Relaxed structures from a DFT study of the aqueous equilibrium C10H9N2⁺ ⇌ C10H8N2 + H⁺; ligand, in any protonation state: 2,2′-bipyridine

They can include metastable forms and fragments. Learned potentials proposed many of the starting structures.

A dissolved species (10 C, 9 H and 2 N atoms, charge +1, singlet), relaxed in B3LYP-D4 in a continuum of water:
21
pbc="F F F"
N 0.236 1.613 -0.761
C 0.174 2.26 -1.925
C -0.186 1.628 -3.122
C -0.493 0.268 -3.09
C -0.431 -0.414 -1.874
C -0.059 0.303 -0.731
C 0.036 -0.329 0.605
C -0.198 -1.671 0.903
C -0.066 -2.112 2.221
C 0.296 -1.219 3.235
C 0.521 0.107 2.899
N 0.386 0.495 1.62
H 0.421 3.326 -1.909
H -0.223 2.198 -4.052
H -0.78 -0.261 -4.001
H -0.668 -1.477 -1.822
H -0.48 -2.365 0.113
H -0.248 -3.163 2.457
H 0.404 -1.541 4.271
H 0.808 0.879 3.613
H 0.55 1.475 1.351

A dissolved species with 12 outer waters (10 C, 33 H, 2 N and 12 O atoms, charge +1, singlet), relaxed in B3LYP-D4 in a continuum of water:
57
pbc="F F F"
N -1.44 -0.204 -2.416
C -1.192 0.42 -3.571
C -1.168 -0.247 -4.8
C -1.423 -1.619 -4.817
C -1.684 -2.276 -3.613
C -1.677 -1.526 -2.43
C -1.923 -2.162 -1.117
C -2.771 -3.253 -0.924
C -2.957 -3.761 0.363
C -2.292 -3.181 1.447
C -1.449 -2.106 1.207
N -1.294 -1.635 -0.042
H -1.015 1.498 -3.514
H -0.958 0.304 -5.718
H -1.413 -2.177 -5.755
H -1.867 -3.35 -3.589
H -3.297 -3.682 -1.776
H -3.629 -4.608 0.519
H -2.418 -3.553 2.464
H -0.878 -1.601 1.983
H -0.599 -0.851 -0.164
O 0.626 3.07 2.859
H 0.052 2.346 3.215
H 0.411 3.863 3.373
O 2.235 3.673 -1.289
H 2.749 2.893 -0.963
H 2.696 4.448 -0.934
O 3.302 1.388 -0.242
H 2.506 0.816 -0.291
H 4.051 0.861 -0.608
O 0.033 2.871 0.177
H 0.241 3.051 1.124
H 0.772 3.261 -0.348
O -3.017 0.766 1.952
H -2.785 1.039 1.023
H -3.408 -0.117 1.869
O 0.746 0.183 0.049
H 0.987 -0.041 0.981
H 0.435 1.119 0.089
O 3.106 1.78 2.532
H 2.324 2.364 2.64
H 3.245 1.712 1.56
O -2.345 1.668 -0.507
H -1.535 2.186 -0.297
H -2.023 0.964 -1.123
O 5.473 -0.007 -1.229
H 5.382 -0.248 -2.165
H 5.605 -0.853 -0.773
O 1.425 -0.417 2.671
H 0.607 -0.039 3.069
H 2.1 0.302 2.725
O -0.853 0.875 3.57
H -1.657 0.8 2.987
H -1.172 0.772 4.479
O 1.9 -2.892 1.502
H 1.709 -2.024 1.922
H 1.42 -2.865 0.662

A dissolved species with 12 outer waters (10 C, 33 H, 2 N and 12 O atoms, charge +1, singlet), relaxed in B3LYP-D4 in a continuum of water:
57
pbc="F F F"
N -0.058 -0.945 -2.554
C 0.158 -0.472 -3.784
C 0.604 -1.279 -4.835
C 0.823 -2.634 -4.586
C 0.597 -3.134 -3.302
C 0.16 -2.249 -2.31
C -0.081 -2.708 -0.924
C -0.559 -3.976 -0.595
C -0.778 -4.304 0.745
C -0.513 -3.366 1.747
C -0.029 -2.121 1.376
N 0.169 -1.834 0.078
H -0.045 0.592 -3.939
H 0.769 -0.848 -5.824
H 1.172 -3.298 -5.379
H 0.776 -4.184 -3.07
H -0.779 -4.69 -1.388
H -1.164 -5.292 1.004
H -0.676 -3.59 2.801
H 0.216 -1.332 2.085
H 0.571 -0.891 -0.131
O -0.858 2.367 0.767
H -1.387 1.928 1.485
H -1.417 3.083 0.373
O 1.386 3.372 2.159
H 1.564 2.54 2.646
H 0.565 3.155 1.661
O -0.29 -0.048 4.397
H -0.317 -1.009 4.521
H 0.564 0.128 3.936
O -2.211 0.935 2.637
H -2.553 0.2 2.079
H -1.554 0.528 3.25
O -2.411 4.235 -0.498
H -2.642 3.734 -1.319
H -1.91 5.006 -0.802
O -3.044 2.577 -2.609
H -2.518 2.731 -3.409
H -2.645 1.775 -2.187
O 3.333 2.537 0.383
H 2.677 3.006 0.958
H 3.713 3.213 -0.199
O 1.891 0.645 2.913
H 2.874 0.68 2.886
H 1.632 0.53 1.971
O -1.938 0.538 -1.156
H -1.486 1.139 -0.526
H -1.21 0.036 -1.612
O -3.227 -0.911 0.787
H -2.764 -0.493 0.02
H -2.894 -1.82 0.823
O 1.235 0.677 0.176
H 0.513 1.338 0.276
H 2.036 1.204 -0.022
O 4.595 1.08 2.389
H 4.298 1.603 1.608
H 5.065 0.318 2.018

A dissolved species with 12 outer waters (10 C, 33 H, 2 N and 12 O atoms, charge +1, singlet), relaxed in B3LYP-D4 in a continuum of water:
57
pbc="F F F"
N -1.029 -0.59 -2.369
C -1.99 0.009 -3.078
C -2.869 -0.697 -3.905
C -2.728 -2.081 -3.999
C -1.722 -2.712 -3.266
C -0.894 -1.925 -2.457
C 0.181 -2.533 -1.643
C 0.921 -3.647 -2.04
C 1.942 -4.125 -1.215
C 2.21 -3.495 0.004
C 1.438 -2.401 0.364
N 0.469 -1.959 -0.453
H -2.054 1.096 -2.989
H -3.641 -0.163 -4.462
H -3.396 -2.669 -4.633
H -1.595 -3.794 -3.303
H 0.713 -4.115 -3.001
H 2.532 -4.988 -1.529
H 3 -3.844 0.669
H 1.559 -1.857 1.301
H -0.094 -1.141 -0.099
O 2.106 3.434 2.434
H 1.712 4.258 2.108
H 1.545 3.166 3.206
O -2.735 -0.707 5.065
H -3.515 -1.106 4.647
H -2.186 -1.465 5.323
O -0.63 0.128 0.943
H -1.238 0.747 0.462
H 0.25 0.584 0.938
O 1.798 1.309 0.75
H 1.955 2.102 1.32
H 2.629 0.776 0.741
O 0.567 2.587 4.525
H -0.13 1.982 4.161
H 1.085 2.039 5.133
O 1.086 1.173 -1.905
H 0.33 0.53 -1.95
H 1.298 1.274 -0.946
O -2.795 3.137 2.27
H -2.32 2.429 2.771
H -2.299 3.949 2.452
O 3.227 -0.563 -2.25
H 2.437 0.031 -2.217
H 2.871 -1.446 -2.431
O -1.402 1.073 3.422
H -1.129 0.609 2.593
H -1.876 0.409 3.977
O -2.326 1.932 -0.203
H -2.501 2.472 0.601
H -1.783 2.498 -0.799
O -0.68 3.311 -1.988
H 0.031 2.626 -2.019
H -0.253 4.1 -1.622
O 4.053 -0.226 0.353
H 3.803 -0.443 -0.58
H 4.063 -1.077 0.816

A dissolved species (10 C, 8 H and 2 N atoms, singlet), relaxed in B3LYP-D4 in a continuum of water:
20
pbc="F F F"
N 1.479 -0.566 0.883
C 2.027 -0.529 2.1
C 1.427 0.103 3.193
C 0.193 0.725 2.995
C -0.385 0.691 1.727
C 0.29 0.032 0.687
C -0.29 -0.032 -0.687
C 0.387 -0.688 -1.728
C -0.192 -0.723 -2.996
C -1.428 -0.104 -3.193
C -2.029 0.526 -2.099
N -1.48 0.563 -0.882
H 2.996 -1.028 2.215
H 1.918 0.104 4.168
H -0.315 1.233 3.819
H -1.347 1.164 1.531
H 1.35 -1.159 -1.533
H 0.317 -1.229 -3.82
H -1.92 -0.106 -4.167
H -2.999 1.022 -2.214

A dissolved species (10 C, 8 H and 2 N atoms, singlet), relaxed in B3LYP-D4 in a continuum of water:
20
pbc="F F F"
N 0.26 1.165 -1.514
C 0.814 1.068 -2.726
C 1.368 -0.114 -3.227
C 1.337 -1.249 -2.416
C 0.764 -1.155 -1.147
C 0.233 0.076 -0.726
C -0.386 0.216 0.626
C 0.093 -0.532 1.715
C -0.509 -0.375 2.963
C -1.572 0.521 3.091
C -1.981 1.223 1.954
N -1.407 1.08 0.755
H 0.822 1.98 -3.333
H 1.806 -0.137 -4.227
H 1.748 -2.198 -2.766
H 0.71 -2.03 -0.499
H 0.936 -1.213 1.589
H -0.147 -0.94 3.825
H -2.074 0.679 4.047
H -2.814 1.932 2.014

A dissolved species with 12 outer waters (10 C, 32 H, 2 N and 12 O atoms, singlet), relaxed in B3LYP-D4 in a continuum of water:
56
pbc="F F F"
N -0.031 -2.095 -1.079
C 0.988 -1.922 -1.928
C 1.162 -2.701 -3.074
C 0.233 -3.71 -3.336
C -0.829 -3.897 -2.451
C -0.933 -3.061 -1.33
C -2.059 -3.202 -0.369
C -2.536 -4.463 0.016
C -3.584 -4.537 0.934
C -4.13 -3.355 1.437
C -3.602 -2.142 0.991
N -2.595 -2.068 0.115
H 1.698 -1.131 -1.676
H 2.008 -2.517 -3.738
H 0.329 -4.341 -4.222
H -1.581 -4.665 -2.632
H -2.077 -5.368 -0.384
H -3.966 -5.509 1.256
H -4.951 -3.365 2.157
H -4.008 -1.189 1.345
O -2.247 0.475 -0.77
H -2.323 -0.498 -0.517
H -3.056 0.69 -1.257
O -1.772 0.889 1.929
H -1.378 1.768 2.136
H -2.056 0.937 0.99
O 0.38 -0.747 1.312
H 0.14 -1.243 0.479
H -0.399 -0.184 1.539
O 5.027 4.72 0.013
H 5.103 4.786 -0.952
H 5.001 5.642 0.316
O 0.062 1.705 -1.632
H -0.733 1.215 -1.313
H 0.833 1.309 -1.153
O -0.513 3.272 2.502
H 0.364 3.007 2.895
H -0.914 3.891 3.131
O 2.129 -0.263 3.364
H 1.562 -0.546 2.608
H 3.026 -0.54 3.123
O 2.205 0.759 -0.185
H 1.636 0.29 0.467
H 2.484 1.6 0.241
O 1.949 2.523 3.328
H 2.026 1.539 3.345
H 2.379 2.798 2.484
O 2.801 3.272 0.822
H 3.565 3.811 0.514
H 1.984 3.681 0.445
O 0.355 0.816 -4.23
H 0.259 1.596 -4.795
H 0.251 1.161 -3.309
O 0.297 4.039 -0.069
H -0.09 3.813 0.806
H 0.125 3.254 -0.638

A dissolved species with 12 outer waters (10 C, 32 H, 2 N and 12 O atoms, singlet), relaxed in B3LYP-D4 in a continuum of water:
56
pbc="F F F"
N 2.027 -0.955 -1.036
C 2.668 -0.969 -2.209
C 3.4 -2.072 -2.656
C 3.472 -3.197 -1.832
C 2.809 -3.182 -0.604
C 2.086 -2.038 -0.241
C 1.333 -1.96 1.041
C 1.825 -2.528 2.224
C 1.08 -2.389 3.397
C -0.132 -1.697 3.355
C -0.553 -1.176 2.129
N 0.161 -1.303 1.007
H 2.6 -0.058 -2.81
H 3.904 -2.041 -3.624
H 4.034 -4.08 -2.143
H 2.832 -4.051 0.055
H 2.782 -3.05 2.228
H 1.448 -2.811 4.335
H -0.744 -1.562 4.248
H -1.502 -0.64 2.043
O 1.459 2.963 -2.205
H 1.665 2.543 -1.341
H 0.866 2.307 -2.635
O -0.103 1.987 3.61
H -0.455 2.181 2.703
H -0.625 1.234 3.926
O 1.585 1.495 0.138
H 1.972 1.377 1.037
H 1.641 0.595 -0.29
O 2.386 1.137 2.781
H 1.507 1.392 3.158
H 2.45 0.181 2.926
O -0.443 1.102 -3.121
H -1.229 1.691 -2.966
H -0.481 0.854 -4.057
O -4.856 -0.576 0.793
H -5.746 -0.433 0.436
H -4.455 -1.272 0.215
O -3.475 -2.371 -0.783
H -3.915 -2.632 -1.606
H -2.698 -1.829 -1.063
O -0.795 2.534 1.02
H -0.003 2.081 0.636
H -1.575 2.025 0.695
O -1.299 -0.77 -1.225
H -0.876 -0.218 -1.919
H -0.641 -0.906 -0.481
O -2.887 1.161 -0.141
H -2.338 0.43 -0.527
H -3.661 0.696 0.251
O -2.492 2.756 -2.392
H -2.801 2.231 -1.619
H -1.917 3.447 -1.985
O -0.669 4.43 -1.085
H 0.121 4.04 -1.526
H -0.747 3.895 -0.263

A dissolved species with 12 outer waters (10 C, 32 H, 2 N and 12 O atoms, singlet), relaxed in B3LYP-D4 in a continuum of water:
56
pbc="F F F"
N 0.995 -2.612 -0.523
C 1.63 -2.726 -1.694
C 1.961 -3.959 -2.258
C 1.618 -5.118 -1.559
C 0.959 -5.001 -0.335
C 0.656 -3.723 0.154
C -0.063 -3.534 1.443
C 0.175 -4.373 2.541
C -0.517 -4.142 3.73
C -1.429 -3.086 3.789
C -1.61 -2.305 2.645
N -0.945 -2.52 1.506
H 1.891 -1.79 -2.198
H 2.477 -4.004 -3.219
H 1.856 -6.104 -1.964
H 0.664 -5.888 0.227
H 0.904 -5.181 2.467
H -0.341 -4.776 4.601
H -1.993 -2.868 4.697
H -2.324 -1.476 2.642
O -0.051 4.594 -0.25
H 0.304 4.244 0.598
H 0.512 4.158 -0.929
O -2.206 -1.146 -0.529
H -1.63 -1.637 0.121
H -1.598 -0.602 -1.063
O -0.382 0.913 2.511
H 0.035 1.794 2.402
H -1.272 0.984 2.089
O -2.176 2.914 -0.672
H -1.481 3.599 -0.5
H -2.8 3.305 -1.324
O -0.449 0.983 -1.718
H -1.097 1.627 -1.348
H 0.077 0.663 -0.943
O 2.76 3.478 -4.402
H 2.303 3.316 -3.541
H 2.594 4.412 -4.597
O -2.813 0.988 1.185
H -2.687 0.198 0.609
H -2.663 1.743 0.569
O 1.056 3.29 1.965
H 1.475 3.783 2.687
H 1.797 2.885 1.452
O 1.492 3.002 -2.003
H 2.092 2.694 -1.285
H 0.815 2.288 -2.057
O 2.774 1.993 0.251
H 3.705 1.777 0.406
H 2.276 1.133 0.279
O 1.039 -0.031 0.348
H 0.51 0.142 1.163
H 0.968 -1.005 0.125
O -3.974 3.907 -2.543
H -3.559 4.009 -3.414
H -4.309 4.792 -2.331
